Relaxed surfaces of RaTe8Ac11Sb4 (P-3m1)

Miller indices refer to the conventional cell with roughly a = 4.8 Å, c = 47.1 Å. A slab's termination, or an adsorbate's site, needn't be the most stable one. Unless it was free, the lattice is the bulk crystal's, which may come from another functional.

A (01-18) slab (44 Ac, 4 Ra, 16 Sb and 32 Te atoms), relaxed in r2SCAN+rVV10 with the first 48 atoms held:
96
Lattice="4.772 0 0 0 57.2194 0 0 0 26.44" pbc="T T F"
Ac 2.386 7.439 11.333
Te 0 4.998 11.373
Sb 0 9.748 11.386
Ac 2.386 12.071 11.43
Te 0 14.486 11.408
Ac 2.386 16.836 11.432
Ac 2.386 21.598 11.437
Ra 2.386 2.388 11.534
Te 0 19.186 11.456
Sb 0 23.916 11.483
Ac 2.386 26.233 11.531
Te 0 28.645 11.511
Ac 2.386 30.998 11.534
Ac 2.386 35.762 11.536
Te 0 33.35 11.556
Sb 0 38.079 11.584
Ac 2.386 40.397 11.63
Te 0 42.809 11.611
Ac 2.386 45.159 11.635
Ac 2.386 49.924 11.637
Te 0 47.51 11.659
Sb 0 52.247 11.681
Ac 2.386 54.556 11.734
Te 0 56.997 11.694
Te 2.386 7.386 14.746
Ac 0 9.827 14.706
Sb 2.386 12.136 14.759
Ac 0 14.459 14.803
Te 2.386 16.873 14.781
Ac 0 19.224 14.805
Te 2.386 21.574 14.829
Ac 0 23.986 14.81
Ra 0 4.776 14.907
Sb 2.386 26.304 14.856
Ac 0 28.621 14.904
Te 2.386 31.033 14.884
Ac 0 33.385 14.907
Te 2.386 35.738 14.929
Ac 0 38.15 14.909
Sb 2.386 40.467 14.957
Ac 0 42.785 15.003
Te 2.386 45.197 14.984
Ac 0 47.547 15.008
Te 2.386 49.898 15.032
Ac 0 52.312 15.01
Te 2.386 2.165 15.067
Sb 2.386 54.635 15.054
Ac 0 56.944 15.107
Te 2.386 2.61 7.917
Sb 2.386 7.342 7.895
Te 2.386 12.126 7.889
Te 2.386 16.816 7.941
Sb 2.386 21.54 7.994
Te 2.386 26.307 7.993
Te 2.386 30.991 8.04
Ac 0 5.056 8.137
Sb 2.386 35.702 8.095
Te 2.386 40.458 8.09
Te 2.386 45.128 8.139
Ac 0 9.663 8.183
Ac 0 14.462 8.241
Sb 2.386 49.821 8.199
Te 2.386 54.543 8.223
Ra 0 57.161 8.184
Ac 0 19.255 8.251
Ac 0 23.849 8.284
Ac 0 28.648 8.343
Ac 0 33.42 8.349
Ac 0 38.007 8.384
Ac 0 42.791 8.443
Ac 0 47.544 8.454
Ac 0 52.125 8.48
Ac 2.386 12.258 17.96
Ac 2.386 16.839 17.986
Ac 2.386 21.592 17.997
Ac 2.386 26.376 18.056
Ac 2.386 30.963 18.091
Ac 2.386 35.735 18.097
Te 0 9.84 18.217
Sb 0 14.562 18.241
Ac 2.386 40.535 18.156
Ac 2.386 45.128 18.189
Ac 2.386 49.921 18.199
Ac 2.386 2.107 18.303
Ra 2.386 7.222 18.256
Te 0 19.255 18.302
Te 0 23.925 18.35
Sb 0 28.681 18.345
Ac 2.386 54.72 18.257
Te 0 33.393 18.4
Te 0 38.076 18.447
Sb 0 42.843 18.446
Te 0 4.554 18.523
Te 0 47.567 18.499
Sb 0 57.041 18.545
Te 0 52.257 18.551

A (01-18) slab with Ac7RaSb2Te8 beyond the crystal's formula (40 Ac, 4 Ra, 14 Sb and 32 Te atoms), relaxed in r2SCAN+rVV10:
90
Lattice="4.772 0 0 0 57.2194 0 0 0 26.44" pbc="T T F"
Te 2.386 2.512 7.872
Te 2.386 11.892 7.851
Te 2.386 16.447 7.877
Te 2.386 26.778 7.864
Sb 2.386 7.19 7.98
Te 2.386 31.312 8.029
Ac 0 14.263 8.098
Ra 0 57.069 8.072
Ac 0 4.937 8.202
Ac 0 9.483 8.247
Ac 0 28.9 8.162
Te 2.386 54.462 8.189
Sb 2.386 35.952 8.271
Te 2.386 45.161 8.323
Sb 2.386 49.769 8.327
Te 2.386 40.592 8.405
Ac 0 33.707 8.461
Ac 0 52.05 8.549
Ac 0 38.207 8.699
Ac 0 47.509 8.729
Ac 0 42.895 8.823
Ac 2.386 16.861 11.123
Sb 0 23.846 11.093
Ac 2.386 26.132 11.142
Te 0 19.189 11.157
Ac 2.386 21.593 11.225
Te 0 14.435 11.32
Ac 2.386 7.377 11.415
Ac 2.386 11.971 11.362
Te 0 28.686 11.37
Ra 2.386 2.33 11.472
Te 0 4.937 11.454
Sb 0 9.672 11.462
Ac 2.386 31.116 11.484
Te 0 56.967 11.567
Te 0 33.452 11.669
Ac 2.386 35.848 11.692
Ac 2.386 49.926 11.732
Ac 2.386 54.551 11.683
Ac 2.386 45.177 11.806
Sb 0 52.24 11.761
Sb 0 38.158 11.949
Ac 2.386 40.484 11.914
Te 0 42.858 12.025
Te 0 47.529 11.987
Te 2.386 21.525 14.415
Te 2.386 16.855 14.453
Ac 0 23.899 14.527
Sb 2.386 26.225 14.491
Ac 0 19.206 14.634
Sb 2.386 12.144 14.679
Ac 0 14.457 14.708
Ac 0 28.535 14.748
Ac 0 9.832 14.757
Te 2.386 30.931 14.771
Te 2.386 7.416 14.873
Te 2.386 2.226 14.986
Ra 0 4.833 14.968
Ac 0 33.268 14.956
Sb 2.386 54.711 14.978
Ac 0 57.006 15.025
Te 2.386 35.697 15.07
Te 2.386 49.948 15.12
Ac 0 52.412 15.078
Ac 0 42.79 15.215
Ac 0 38.252 15.298
Sb 2.386 40.537 15.347
Te 2.386 45.194 15.283
Ac 0 47.522 15.317
Ac 2.386 21.488 17.617
Ac 2.386 16.874 17.711
Ac 2.386 26.177 17.741
Ac 2.386 12.333 17.891
Te 0 23.791 18.035
Ac 2.386 30.677 17.979
Sb 0 14.614 18.113
Te 0 19.223 18.117
Ac 2.386 2.226 18.238
Sb 0 28.431 18.169
Ac 2.386 54.9 18.193
Te 0 9.921 18.251
Ac 2.386 35.483 18.278
Ac 2.386 50.12 18.342
Ra 2.386 7.314 18.368
Te 0 33.071 18.411
Sb 0 57.193 18.46
Te 0 4.651 18.568
Te 0 37.606 18.576
Te 0 47.936 18.563
Te 0 52.491 18.589

A (01-18) slab with Ac18Sb6Te14 beyond the crystal's formula (40 Ac, 2 Ra, 14 Sb and 30 Te atoms), relaxed in r2SCAN+rVV10:
86
Lattice="4.772 0 0 0 57.2194 0 0 0 26.2895" pbc="T T F"
Te 0 28.64 7.822
Te 0 14.625 7.865
Sb 0 19.288 7.909
Te 0 24.011 7.909
Te 0 10.071 7.993
Sb 0 33.285 8.018
Te 0 38.008 8.005
Te 0 42.628 8.038
Sb 0 47.274 8.144
Ac 2.386 12.224 8.173
Ac 2.386 17.02 8.22
Ac 2.386 21.582 8.223
Te 0 51.895 8.168
Ac 2.386 26.357 8.328
Ac 2.386 30.995 8.334
Ac 2.386 35.581 8.325
Ac 2.386 49.671 8.322
Ac 2.386 40.316 8.447
Ac 2.386 45.031 8.421
Ac 0 9.604 11.289
Ac 0 14.549 11.321
Ac 0 19.306 11.33
Ac 0 28.61 11.265
Ra 0 57.199 11.311
Te 2.386 2.615 11.429
Sb 2.386 7.285 11.436
Te 2.386 12.127 11.393
Sb 2.386 21.619 11.44
Ac 0 23.938 11.408
Ac 0 33.35 11.415
Ac 0 52.133 11.415
Te 2.386 54.604 11.428
Te 2.386 16.898 11.451
Sb 2.386 35.654 11.55
Ac 0 37.965 11.515
Ac 0 42.683 11.499
Ac 0 47.437 11.539
Ac 0 5.053 11.608
Te 2.386 26.3 11.552
Te 2.386 30.953 11.618
Te 2.386 40.349 11.648
Sb 2.386 49.783 11.624
Te 2.386 45.042 11.653
Te 0 14.565 14.636
Te 0 19.258 14.641
Sb 0 9.824 14.665
Sb 0 23.954 14.74
Te 0 28.654 14.672
Te 0 33.308 14.738
Ac 2.386 54.555 14.682
Ac 2.386 12.17 14.751
Ac 2.386 16.924 14.791
Ac 2.386 21.643 14.774
Sb 0 37.988 14.849
Te 0 42.709 14.838
Te 0 5.003 14.862
Ac 2.386 7.474 14.875
Ac 2.386 26.258 14.874
Ac 2.386 35.67 14.882
Te 0 47.48 14.896
Sb 0 52.323 14.853
Te 0 56.993 14.861
Ra 2.386 2.409 14.979
Ac 2.386 30.997 15.025
Ac 2.386 40.301 14.96
Ac 2.386 45.058 14.968
Ac 2.386 50.003 15
Ac 0 19.292 17.842
Ac 0 14.576 17.868
Ac 0 9.936 17.968
Ac 0 24.026 17.965
Ac 0 28.613 17.956
Ac 0 33.25 17.962
Te 2.386 7.713 18.121
Sb 2.386 12.333 18.145
Ac 0 38.025 18.067
Ac 0 42.587 18.07
Ac 0 47.383 18.117
Te 2.386 16.98 18.252
Te 2.386 21.599 18.285
Sb 2.386 26.322 18.272
Te 2.386 49.536 18.296
Te 2.386 35.596 18.38
Sb 2.386 40.319 18.38
Te 2.386 44.983 18.424
Te 2.386 30.967 18.467

A (01-18) slab with Ac5RaSb2Te6 beyond the crystal's formula (38 Ac, 4 Ra, 14 Sb and 30 Te atoms), relaxed in r2SCAN+rVV10:
86
Lattice="4.772 0 0 0 57.2194 0 0 0 26.44" pbc="T T F"
Te 2.386 2.546 7.866
Te 2.386 11.932 7.91
Sb 2.386 7.227 8.006
Te 2.386 16.488 7.958
Ra 0 57.095 8.048
Te 2.386 54.483 8.144
Ac 0 4.972 8.213
Ac 0 14.301 8.172
Te 2.386 31.329 8.188
Sb 2.386 35.908 8.213
Te 2.386 45.164 8.228
Ac 0 9.52 8.291
Ac 0 33.57 8.336
Te 2.386 40.583 8.261
Sb 2.386 49.783 8.254
Ac 0 38.178 8.523
Ac 0 52.064 8.488
Ac 0 47.518 8.648
Ac 0 42.887 8.696
Ac 2.386 16.901 11.205
Te 0 19.239 11.249
Sb 0 23.92 11.192
Ac 2.386 7.397 11.44
Ac 2.386 11.996 11.421
Te 0 14.468 11.392
Ac 2.386 21.655 11.363
Te 0 28.625 11.362
Ac 2.386 30.963 11.38
Ra 2.386 2.337 11.462
Te 0 4.951 11.464
Sb 0 9.693 11.506
Ac 2.386 26.197 11.49
Te 0 56.97 11.542
Te 0 33.383 11.646
Ac 2.386 35.848 11.626
Ac 2.386 54.548 11.637
Sb 0 38.154 11.739
Ac 2.386 45.174 11.712
Ac 2.386 49.916 11.658
Sb 0 52.233 11.701
Ac 2.386 40.472 11.771
Te 0 42.848 11.891
Te 0 47.518 11.907
Te 2.386 16.865 14.534
Te 2.386 21.535 14.549
Sb 2.386 12.15 14.739
Ac 0 19.209 14.728
Ac 0 23.911 14.669
Sb 2.386 26.23 14.701
Ac 0 9.835 14.803
Ac 0 14.467 14.782
Ac 0 28.535 14.814
Te 2.386 31 14.794
Te 2.386 7.413 14.898
Sb 2.386 54.69 14.934
Te 2.386 2.212 14.976
Ra 0 4.826 14.978
Ac 0 38.186 14.95
Te 2.386 49.915 15.048
Ac 0 52.388 15.019
Ac 0 56.986 15
Ac 0 33.42 15.06
Te 2.386 35.758 15.078
Ac 0 42.728 15.077
Sb 2.386 40.463 15.248
Te 2.386 45.144 15.191
Ac 0 47.482 15.235
Ac 2.386 21.496 17.744
Ac 2.386 16.865 17.792
Ac 2.386 26.205 17.917
Ac 2.386 12.319 17.952
Ac 2.386 30.813 18.104
Ac 2.386 54.863 18.149
Ac 2.386 2.192 18.227
Sb 0 14.6 18.186
Te 0 19.219 18.212
Te 0 23.8 18.179
Sb 0 28.475 18.227
Te 0 9.9 18.296
Te 0 33.054 18.252
Ac 2.386 50.082 18.268
Ra 2.386 7.288 18.392
Sb 0 57.157 18.434
Te 0 47.895 18.482
Te 0 52.451 18.53
Te 0 4.618 18.574

A (01-18) slab with Ac2Te4 beyond the crystal's formula (35 Ac, 3 Ra, 12 Sb and 28 Te atoms), relaxed in r2SCAN+rVV10:
78
Lattice="4.772 0 0 0 57.2194 0 0 0 29.6625" pbc="T T F"
Te 0 9.921 8.028
Te 0 14.418 8.04
Ac 2.386 12.138 8.059
Te 2.386 2.559 11.239
Ac 0 14.622 11.236
Ac 0 9.557 11.276
Sb 2.386 21.646 11.276
Te 2.386 26.369 11.312
Te 2.386 31.016 11.323
Ra 0 57.104 11.308
Sb 2.386 7.225 11.389
Te 2.386 12.144 11.36
Te 2.386 16.961 11.363
Sb 2.386 35.716 11.366
Te 2.386 40.447 11.411
Te 2.386 45.092 11.375
Te 2.386 54.477 11.431
Ac 0 19.37 11.456
Sb 2.386 49.754 11.48
Ac 0 4.987 11.578
Ac 0 23.926 11.571
Ac 0 33.438 11.606
Ac 0 28.699 11.701
Ac 0 38.001 11.678
Ac 0 42.787 11.822
Ac 0 47.476 11.821
Ac 0 52.043 11.763
Sb 0 9.804 14.645
Te 0 14.55 14.578
Te 0 19.25 14.647
Ac 2.386 21.628 14.743
Ra 2.386 2.388 14.831
Ac 2.386 7.493 14.761
Ac 2.386 12.124 14.781
Ac 2.386 16.916 14.819
Sb 0 23.957 14.775
Ac 2.386 26.283 14.835
Ac 2.386 30.998 14.831
Te 0 33.335 14.791
Ac 2.386 35.712 14.827
Ac 2.386 45.079 14.844
Te 0 56.976 14.795
Te 0 5.019 14.867
Te 0 28.66 14.872
Sb 0 38.039 14.887
Ac 2.386 40.367 14.919
Ac 2.386 49.872 14.882
Ac 2.386 54.502 14.902
Te 0 42.745 15.016
Sb 0 52.191 15.017
Te 0 47.445 15.085
Ac 0 14.52 17.842
Ac 0 19.208 17.841
Ac 0 9.952 17.9
Ac 0 23.994 17.984
Ac 0 33.296 17.962
Ac 0 28.557 18.057
Ac 0 38.07 18.092
Ac 0 57.008 18.084
Te 2.386 7.518 18.232
Sb 2.386 12.241 18.183
Ac 0 42.625 18.206
Te 2.386 16.903 18.288
Te 2.386 21.548 18.252
Sb 2.386 26.279 18.297
Te 2.386 30.979 18.34
Te 2.386 45.034 18.299
Te 2.386 49.851 18.303
Sb 2.386 54.77 18.274
Te 2.386 2.217 18.424
Ra 0 4.892 18.354
Te 2.386 35.626 18.35
Sb 2.386 40.349 18.387
Ac 0 47.373 18.426
Ac 0 52.438 18.386
Te 0 47.577 21.622
Ac 2.386 49.857 21.603
Te 0 52.074 21.634

A (01-18) slab with Ac7RaSb2Te6 beyond the crystal's formula (40 Ac, 4 Ra, 14 Sb and 30 Te atoms), relaxed in r2SCAN+rVV10:
88
Lattice="4.772 0 0 0 57.2194 0 0 0 26.2895" pbc="T T F"
Te 0 28.646 7.833
Ra 2.386 54.549 7.811
Te 0 14.642 7.863
Sb 0 19.304 7.897
Te 0 24.019 7.906
Te 0 10.09 7.971
Sb 0 33.289 8.016
Te 0 38.012 8.007
Te 0 42.631 8.031
Sb 0 47.275 8.113
Te 0 51.95 8.078
Ac 2.386 12.231 8.165
Ac 2.386 17.041 8.211
Ac 2.386 21.594 8.218
Ac 2.386 26.36 8.332
Ac 2.386 31.003 8.333
Ac 2.386 35.583 8.324
Ac 2.386 45.027 8.435
Ac 2.386 49.561 8.412
Ac 2.386 40.326 8.457
Ra 0 0.061 11.226
Ac 0 9.622 11.284
Ac 0 14.57 11.311
Ac 0 19.31 11.317
Ac 0 28.61 11.275
Te 2.386 54.539 11.338
Sb 2.386 7.307 11.381
Te 2.386 12.152 11.385
Te 2.386 16.911 11.449
Sb 2.386 21.626 11.439
Ac 0 23.947 11.406
Ac 0 33.352 11.416
Te 2.386 2.682 11.501
Sb 2.386 35.654 11.55
Ac 0 37.965 11.516
Ac 0 42.667 11.493
Ac 0 47.434 11.532
Ac 0 52.062 11.513
Te 2.386 26.303 11.555
Te 2.386 30.955 11.615
Ac 0 5.081 11.678
Te 2.386 40.342 11.66
Te 2.386 45.029 11.671
Sb 2.386 49.752 11.655
Sb 0 9.855 14.634
Te 0 14.579 14.619
Te 0 19.266 14.63
Ac 2.386 54.526 14.612
Sb 0 23.953 14.74
Te 0 28.653 14.675
Te 0 33.305 14.735
Ac 2.386 7.546 14.776
Ac 2.386 12.173 14.757
Ac 2.386 16.94 14.797
Ac 2.386 21.643 14.774
Te 0 42.696 14.84
Te 0 56.925 14.789
Ac 2.386 26.255 14.873
Ac 2.386 35.661 14.883
Sb 0 37.981 14.851
Te 0 47.455 14.905
Sb 0 52.3 14.909
Te 0 5.068 14.951
Ac 2.386 30.998 15.014
Ac 2.386 40.297 14.973
Ac 2.386 45.037 14.978
Ac 2.386 49.985 15.006
Ra 2.386 2.327 15.064
Ac 0 19.281 17.833
Ac 0 10.046 17.878
Ac 0 14.581 17.854
Ac 0 24.024 17.965
Ac 0 28.604 17.957
Ac 0 33.247 17.958
Ac 0 38.013 18.072
Ac 0 42.567 18.079
Ac 0 47.376 18.125
Te 2.386 7.658 18.211
Sb 2.386 12.333 18.176
Te 2.386 16.976 18.258
Te 2.386 21.595 18.283
Sb 2.386 26.319 18.274
Te 2.386 49.517 18.319
Te 2.386 35.588 18.383
Sb 2.386 40.304 18.393
Te 2.386 44.966 18.426
Ra 0 5.059 18.479
Te 2.386 30.961 18.457

A (01-18) slab with Ac5RaSb2Te4 beyond the crystal's formula (38 Ac, 4 Ra, 14 Sb and 28 Te atoms), relaxed in r2SCAN+rVV10:
84
Lattice="4.772 0 0 0 57.2194 0 0 0 26.2327" pbc="T T F"
Ra 0 52.162 7.738
Sb 2.386 16.969 7.84
Te 2.386 21.677 7.846
Te 2.386 26.3 7.802
Te 2.386 12.381 7.907
Ac 0 14.616 8.005
Sb 2.386 30.942 8.009
Te 2.386 35.665 8.04
Te 2.386 40.267 8.033
Te 2.386 49.565 7.985
Ac 0 19.26 8.143
Sb 2.386 44.875 8.101
Ac 0 24.014 8.287
Ac 0 28.654 8.313
Ac 0 33.232 8.333
Ac 0 47.163 8.29
Ac 0 37.994 8.498
Ac 0 42.633 8.502
Ac 2.386 12.005 11.114
Te 0 9.664 11.231
Ac 2.386 16.918 11.238
Ac 2.386 26.237 11.245
Ra 2.386 54.916 11.182
Te 0 14.443 11.306
Ac 2.386 21.561 11.343
Te 0 52.176 11.257
Sb 0 4.955 11.368
Sb 0 19.231 11.358
Ac 2.386 30.982 11.41
Ac 2.386 49.708 11.423
Te 0 0.318 11.494
Ac 2.386 7.257 11.531
Te 0 23.924 11.508
Ac 2.386 35.607 11.543
Ac 2.386 40.312 11.486
Ac 2.386 45.073 11.524
Sb 0 47.391 11.497
Te 0 28.582 11.592
Sb 0 33.292 11.557
Ac 2.386 2.722 11.705
Te 0 37.988 11.703
Te 0 42.672 11.774
Te 2.386 12.159 14.458
Te 2.386 16.843 14.529
Ac 0 52.109 14.527
Te 2.386 26.249 14.641
Sb 2.386 7.441 14.736
Ac 0 9.758 14.709
Ac 0 14.519 14.747
Ac 0 19.225 14.689
Sb 2.386 21.54 14.676
Te 2.386 30.907 14.724
Ac 0 47.575 14.701
Te 2.386 54.514 14.739
Ac 0 5.123 14.809
Ac 0 23.85 14.822
Ac 0 33.271 14.89
Sb 2.386 35.601 14.875
Te 2.386 40.389 14.926
Sb 2.386 49.877 14.865
Te 2.386 2.655 14.976
Ac 0 28.594 14.988
Ac 0 37.913 14.995
Te 2.386 45.168 15.001
Ac 0 42.827 15.118
Ra 0 57.135 15.05
Ac 2.386 12.199 17.731
Ac 2.386 16.837 17.735
Ac 2.386 7.668 17.942
Ac 2.386 21.6 17.9
Ac 2.386 26.177 17.919
Ac 2.386 30.818 17.945
Sb 0 9.957 18.132
Ac 2.386 35.572 18.09
Te 0 5.266 18.247
Te 0 14.564 18.2
Te 0 19.167 18.192
Sb 0 23.89 18.223
Ac 2.386 40.215 18.227
Te 0 42.451 18.326
Te 0 28.531 18.431
Te 0 33.155 18.386
Sb 0 37.862 18.393
Ra 2.386 2.67 18.495

A (01-18) slab with Ac9RaSb2Te8 beyond the crystal's formula (42 Ac, 4 Ra, 14 Sb and 32 Te atoms), relaxed in r2SCAN+rVV10:
92
Lattice="4.772 0 0 0 57.2194 0 0 0 26.44" pbc="T T F"
Te 2.386 11.894 7.827
Te 2.386 16.453 7.825
Te 2.386 2.491 7.88
Te 2.386 26.533 7.865
Te 2.386 31.166 7.885
Sb 2.386 7.182 7.967
Ac 0 14.274 8.065
Ra 0 57.036 8.091
Ac 0 4.925 8.2
Ac 0 9.48 8.23
Ac 0 24.176 8.195
Sb 2.386 35.806 8.179
Te 2.386 54.419 8.211
Ac 0 28.863 8.331
Te 2.386 40.53 8.301
Ac 0 33.511 8.438
Te 2.386 45.099 8.371
Sb 2.386 49.715 8.368
Ac 0 38.095 8.54
Ac 0 52.002 8.578
Ac 0 47.45 8.783
Ac 0 42.836 8.878
Ac 2.386 21.694 11.016
Ac 2.386 16.919 11.071
Te 0 19.264 11.113
Ac 2.386 11.994 11.334
Te 0 14.476 11.283
Sb 0 24.007 11.35
Ac 2.386 26.332 11.342
Ac 2.386 31.044 11.331
Ac 2.386 7.388 11.4
Sb 0 9.689 11.443
Ra 2.386 2.315 11.477
Te 0 4.936 11.45
Te 0 28.714 11.552
Ac 2.386 35.792 11.579
Te 0 56.94 11.584
Te 0 33.384 11.712
Ac 2.386 54.514 11.703
Sb 0 38.102 11.759
Ac 2.386 40.426 11.799
Ac 2.386 45.11 11.848
Ac 2.386 49.87 11.771
Sb 0 52.195 11.791
Te 0 47.469 12.045
Te 0 42.789 12.13
Te 2.386 21.594 14.31
Te 2.386 16.914 14.395
Sb 2.386 12.189 14.649
Ac 0 19.273 14.592
Ac 0 23.957 14.641
Ac 0 9.869 14.737
Ac 0 14.513 14.669
Sb 2.386 26.281 14.681
Te 2.386 30.999 14.728
Te 2.386 7.443 14.857
Ac 0 28.591 14.861
Te 2.386 35.669 14.888
Te 2.386 2.228 14.99
Ra 0 4.849 14.963
Sb 2.386 54.694 14.997
Ac 0 56.996 15.04
Ac 0 33.339 15.109
Ac 0 38.052 15.098
Sb 2.386 40.377 15.09
Ac 0 52.389 15.106
Te 2.386 49.907 15.157
Te 2.386 45.119 15.327
Ac 0 42.69 15.424
Ac 0 47.464 15.369
Ac 2.386 21.547 17.562
Ac 2.386 16.933 17.657
Ac 2.386 12.381 17.862
Ac 2.386 26.288 17.9
Ac 2.386 30.872 18.002
Sb 0 14.668 18.072
Te 0 19.284 18.069
Te 0 23.853 18.139
Ac 2.386 35.52 18.109
Ac 2.386 2.239 18.24
Te 0 9.964 18.229
Ac 2.386 40.207 18.245
Ac 2.386 54.903 18.21
Ra 2.386 7.347 18.349
Sb 0 28.577 18.261
Ac 2.386 50.109 18.375
Sb 0 57.201 18.473
Te 0 4.672 18.56
Te 0 33.217 18.555
Te 0 37.85 18.575
Te 0 47.93 18.615
Te 0 52.489 18.613

A (01-18) slab with Ac11RaSb2Te8 beyond the crystal's formula (44 Ac, 4 Ra, 14 Sb and 32 Te atoms), relaxed in r2SCAN+rVV10:
94
Lattice="4.772 0 0 0 57.2194 0 0 0 26.44" pbc="T T F"
Te 2.386 16.811 7.798
Te 2.386 2.6 7.867
Sb 2.386 7.35 8.048
Te 2.386 12.143 7.988
Sb 2.386 21.525 8.001
Te 2.386 26.318 7.997
Te 2.386 31.008 7.958
Te 2.386 45.197 7.954
Ra 0 57.071 8.032
Sb 2.386 35.72 8.091
Te 2.386 40.514 8.101
Te 2.386 54.393 8.081
Ac 0 5.053 8.222
Ac 0 9.679 8.343
Ac 0 19.206 8.313
Ac 0 23.84 8.299
Ac 0 14.523 8.393
Ac 0 28.682 8.415
Ac 0 33.417 8.405
Ac 0 38.038 8.398
Ac 0 42.909 8.478
Ac 0 52.007 8.511
Ac 0 47.494 8.633
Ac 2.386 16.827 11.23
Ra 2.386 2.346 11.447
Ac 2.386 21.596 11.392
Ac 2.386 30.986 11.398
Ac 2.386 45.205 11.397
Ac 2.386 49.851 11.365
Te 0 4.99 11.472
Ac 2.386 7.454 11.48
Ac 2.386 12.101 11.468
Sb 0 23.924 11.525
Ac 2.386 26.256 11.487
Ac 2.386 35.78 11.496
Te 0 56.954 11.518
Sb 0 9.765 11.563
Te 0 19.189 11.6
Te 0 28.647 11.627
Sb 0 38.106 11.618
Ac 2.386 40.428 11.584
Ac 2.386 54.5 11.554
Te 0 14.497 11.653
Te 0 33.357 11.667
Te 0 42.832 11.707
Sb 0 52.204 11.672
Te 0 47.488 11.887
Te 2.386 16.895 14.553
Te 2.386 21.551 14.733
Sb 2.386 12.179 14.768
Sb 2.386 26.277 14.822
Te 2.386 31.026 14.773
Te 2.386 35.736 14.813
Te 2.386 45.194 14.84
Te 2.386 49.886 14.787
Te 2.386 7.429 14.922
Ac 0 9.883 14.886
Ac 0 23.955 14.856
Ac 0 28.603 14.944
Sb 2.386 40.46 14.915
Sb 2.386 54.618 14.877
Te 2.386 2.173 14.968
Ra 0 4.817 14.993
Ac 0 19.178 15.044
Ac 0 33.397 15.042
Ac 0 38.127 14.953
Ac 0 42.787 15.048
Ac 0 52.283 14.972
Ac 0 56.929 14.96
Ac 0 14.532 15.075
Ac 0 47.556 15.21
Ac 2.386 16.89 17.807
Ac 2.386 12.376 17.929
Ac 2.386 21.474 17.962
Ac 2.386 26.345 18.042
Ac 2.386 30.966 18.035
Ac 2.386 35.701 18.025
Ac 2.386 49.86 18.047
Ac 2.386 40.543 18.141
Ac 2.386 45.177 18.127
Ac 2.386 54.704 18.097
Ac 2.386 2.111 18.218
Te 0 23.869 18.339
Sb 0 28.663 18.349
Ra 2.386 7.312 18.408
Te 0 9.99 18.359
Te 0 38.065 18.444
Sb 0 42.858 18.439
Sb 0 57.033 18.392
Te 0 19.186 18.486
Te 0 33.375 18.482
Te 0 52.24 18.452
Te 0 4.563 18.573
Te 0 47.572 18.642

A (01-18) slab with Ac4Ra2Sb2Te4 beyond the crystal's formula (37 Ac, 5 Ra, 14 Sb and 28 Te atoms), relaxed in r2SCAN+rVV10:
84
Lattice="4.772 0 0 0 57.2194 0 0 0 29.8131" pbc="T T F"
Te 2.386 2.566 7.895
Sb 2.386 7.273 8.043
Ra 0 57.035 8.045
Ac 0 4.999 8.164
Te 2.386 11.935 8.175
Ac 0 9.723 8.251
Te 0 4.967 11.409
Ac 2.386 7.449 11.441
Ac 2.386 12.173 11.449
Te 0 19.274 11.395
Sb 0 23.979 11.395
Te 0 28.717 11.402
Te 0 33.374 11.399
Sb 0 38.079 11.424
Te 0 42.812 11.434
Te 0 47.461 11.411
Sb 0 52.155 11.4
Ra 2.386 2.298 11.47
Sb 0 9.778 11.516
Te 0 14.631 11.492
Te 0 56.917 11.55
Ac 2.386 21.701 11.638
Ac 2.386 16.951 11.744
Ac 2.386 26.27 11.683
Ac 2.386 35.8 11.674
Ac 2.386 40.367 11.721
Ac 2.386 49.877 11.693
Ac 2.386 54.441 11.654
Ac 2.386 31.052 11.783
Ac 2.386 45.146 11.816
Te 2.386 7.405 14.818
Ac 0 9.861 14.843
Te 2.386 21.621 14.822
Ra 0 4.776 14.907
Sb 2.386 12.177 14.857
Te 2.386 16.92 14.919
Ac 0 19.28 14.905
Ac 0 24.011 14.856
Sb 2.386 26.336 14.887
Ac 0 28.661 14.925
Ac 0 33.385 14.907
Te 2.386 35.726 14.86
Ac 0 38.11 14.888
Sb 2.386 40.435 14.926
Ac 0 47.491 14.908
Te 2.386 49.851 14.894
Ac 0 52.27 14.852
Te 2.386 2.147 14.995
Ac 0 14.501 14.961
Te 2.386 31.045 14.953
Ac 0 42.76 14.957
Te 2.386 45.15 14.991
Sb 2.386 54.594 14.956
Ac 0 56.91 14.97
Ac 2.386 21.625 17.997
Ac 2.386 35.719 18.03
Ac 2.386 16.894 18.12
Ac 2.386 26.404 18.092
Ac 2.386 30.971 18.139
Ac 2.386 40.501 18.13
Ac 2.386 49.82 18.069
Ac 2.386 12.33 18.159
Ac 2.386 45.07 18.175
Ra 2.386 7.254 18.343
Te 0 9.854 18.263
Te 0 52.14 18.321
Sb 0 56.993 18.297
Ac 2.386 2.102 18.372
Te 0 4.585 18.404
Sb 0 14.616 18.413
Te 0 19.31 18.402
Te 0 23.959 18.379
Sb 0 28.692 18.389
Te 0 33.397 18.414
Te 0 38.054 18.411
Sb 0 42.792 18.418
Te 0 47.497 18.418
Ac 2.386 54.598 18.364
Ac 0 4.553 21.649
Te 2.386 54.836 21.638
Ac 0 57.048 21.562
Sb 2.386 2.278 21.77
Ra 0 9.736 21.768
Te 2.386 6.986 21.919
